Relaxed surfaces of RbN5Hf3Ti (P3m1)

Miller indices refer to the conventional cell with roughly a = 3.2 Å, c = 14.8 Å. A slab's termination, or an adsorbate's site, needn't be the most stable one. Unless it was free, the lattice is the bulk crystal's, which may come from another functional.

A (0001) slab (6 Hf, 10 N, 2 Rb and 2 Ti atoms), relaxed in r2SCAN with the first 10 atoms held:
20
Lattice="3.2457 0 0 0 5.6217 0 0 0 30.5375" pbc="T T F"
N 0 0 12.59
N 1.623 2.811 12.59
Hf 0 1.874 13.904
Hf 1.623 4.685 13.904
N 1.623 0.937 15.169
N 0 3.748 15.169
Hf 0 0 16.509
Hf 1.623 2.811 16.509
N 0 1.874 17.573
N 1.623 4.685 17.573
Rb 0 0.067 7.962
N 0 1.851 10.225
N 1.623 4.705 10.181
Hf 1.623 0.944 11.144
Hf 0 3.734 11.07
Ti 0 1.863 19.465
Ti 1.623 4.696 19.5
N 1.623 0.952 20.064
N 0 3.728 20.109
Rb 1.623 2.767 22.52

A (01-13) slab (15 Hf, 25 N, 5 Rb and 5 Ti atoms), relaxed in r2SCAN with the first 12 atoms held:
50
Lattice="3.2457 0 0 -1.6228 16.8927 0 0 0 26.8235" pbc="T T F"
N 0 13.044 11.567
N 1.623 5.235 12.821
Rb 0 2.834 13.123
Hf 0 6.562 13.138
Ti 1.623 16.095 13.053
N 1.623 8.258 13.243
Hf 0 9.864 13.398
N 1.623 0.253 13.529
N 1.623 11.428 13.579
Hf 0 13.057 13.722
N 1.623 14.447 14.002
N 0 6.639 15.257
Rb 0 0.232 7.119
N 1.623 2.58 7.858
Hf 0 3.76 8.269
Ti 1.623 13.446 8.438
N 1.623 5.578 8.474
N 0 14.458 8.603
Hf 0 7.062 8.724
N 1.623 8.605 8.671
Hf 0 10.143 8.997
N 1.623 11.613 8.989
Rb 1.623 1.258 10.405
N 0 3.788 10.354
Ti 0 14.692 10.6
Hf 1.623 5.095 10.721
N 0 6.82 10.815
Hf 1.623 8.487 10.994
N 0 10.082 11.157
Hf 1.623 11.725 11.185
N 1.623 15.725 11.161
Ti 1.623 0.628 15.477
Hf 1.623 7.904 15.592
Rb 1.623 4.259 15.701
N 0 9.651 15.675
Hf 1.623 11.306 15.826
N 0 1.609 15.936
N 0 12.862 15.995
Hf 1.623 14.442 16.134
N 0 15.867 16.444
N 1.623 8.129 17.726
Hf 0 9.49 17.791
Ti 0 2 17.995
N 1.623 11.083 18.132
Hf 0 12.648 18.124
N 1.623 2.989 18.213
N 1.623 14.169 18.428
Hf 0 15.896 18.512
Rb 0 5.713 18.638
N 0 0.239 18.813
